Relaxed structures: SrCaAsI

In SrCaAsI, every I atom was replaced by Cl or Br. Each began in the structure of SrCaAsI, and the atoms and the lattice relaxed within its symmetry.

SrCaAsI (Pmm2), relaxed in PBEsol+D3(BJ) (GPAW):
{"group": "Pmm2", "cell": {"a": 4.785, "b": 4.834, "c": 7.173}, "sites": [["As", "1b", 0, 0.5, 0.7013], ["Ca", "1d", 0.5, 0.5, 0.8868], ["I", "1c", 0.5, 0, 0.1681], ["Sr", "1a", 0, 0, 0.4801]]}

SrCaAsI (Pmm2), relaxed in rev-vdW-DF2 (CP2K):
{"group": "Pmm2", "cell": {"a": 4.891, "b": 4.946, "c": 7.352}, "sites": [["As", "1b", 0, 0.5, 0.7009], ["Ca", "1d", 0.5, 0.5, 0.8852], ["I", "1c", 0.5, 0, 0.1684], ["Sr", "1a", 0, 0, 0.4816]]}

SrCaAsCl (Pmmm), relaxed in PBEsol+D3(BJ) (GPAW):
{"group": "Pmmm", "cell": {"a": 4.276, "b": 4.302, "c": 5.72}, "sites": [["As", "1f", 0.5, 0.5, 0], ["Ca", "1h", 0.5, 0.5, 0.5], ["Cl", "1c", 0, 0, 0.5], ["Sr", "1a", 0, 0, 0]]}

SrCaAsCl (Pmmm), relaxed in r2SCAN (VASP):
{"group": "Pmmm", "cell": {"a": 4.419, "b": 4.431, "c": 5.83}, "sites": [["As", "1f", 0.5, 0.5, 0], ["Ca", "1h", 0.5, 0.5, 0.5], ["Cl", "1c", 0, 0, 0.5], ["Sr", "1a", 0, 0, 0]]}

SrCaAsCl (Pmmm), relaxed in rev-vdW-DF2 (CP2K):
{"group": "Pmmm", "cell": {"a": 4.419, "b": 4.442, "c": 5.846}, "sites": [["As", "1f", 0.5, 0.5, 0], ["Ca", "1h", 0.5, 0.5, 0.5], ["Cl", "1c", 0, 0, 0.5], ["Sr", "1a", 0, 0, 0]]}

SrCaAsBr (Pmm2), held on the lattice of SrCaAsI, relaxed in PBEsol (VASP):
{"group": "Pmm2", "cell": {"a": 4.832, "b": 4.908, "c": 7.292}, "sites": [["As", "1b", 0, 0.5, 0.6989], ["Br", "1c", 0.5, 0, 0.1719], ["Ca", "1d", 0.5, 0.5, 0.8968], ["Sr", "1a", 0, 0, 0.4687]]}

SrCaAsBr (Pmm2), held on the lattice of SrCaAsI, relaxed in r2SCAN (VASP):
{"group": "Pmm2", "cell": {"a": 4.886, "b": 4.978, "c": 7.345}, "sites": [["As", "1b", 0, 0.5, 0.6986], ["Br", "1c", 0.5, 0, 0.172], ["Ca", "1d", 0.5, 0.5, 0.8953], ["Sr", "1a", 0, 0, 0.4703]]}

SrCaAsBr (Pmm2), held on the lattice of SrCaAsI, relaxed in rev-vdW-DF2 (CP2K):
{"group": "Pmm2", "cell": {"a": 4.892, "b": 4.945, "c": 7.351}, "sites": [["As", "1b", 0, 0.5, 0.6996], ["Br", "1c", 0.5, 0, 0.1716], ["Ca", "1d", 0.5, 0.5, 0.8969], ["Sr", "1a", 0, 0, 0.4681]]}
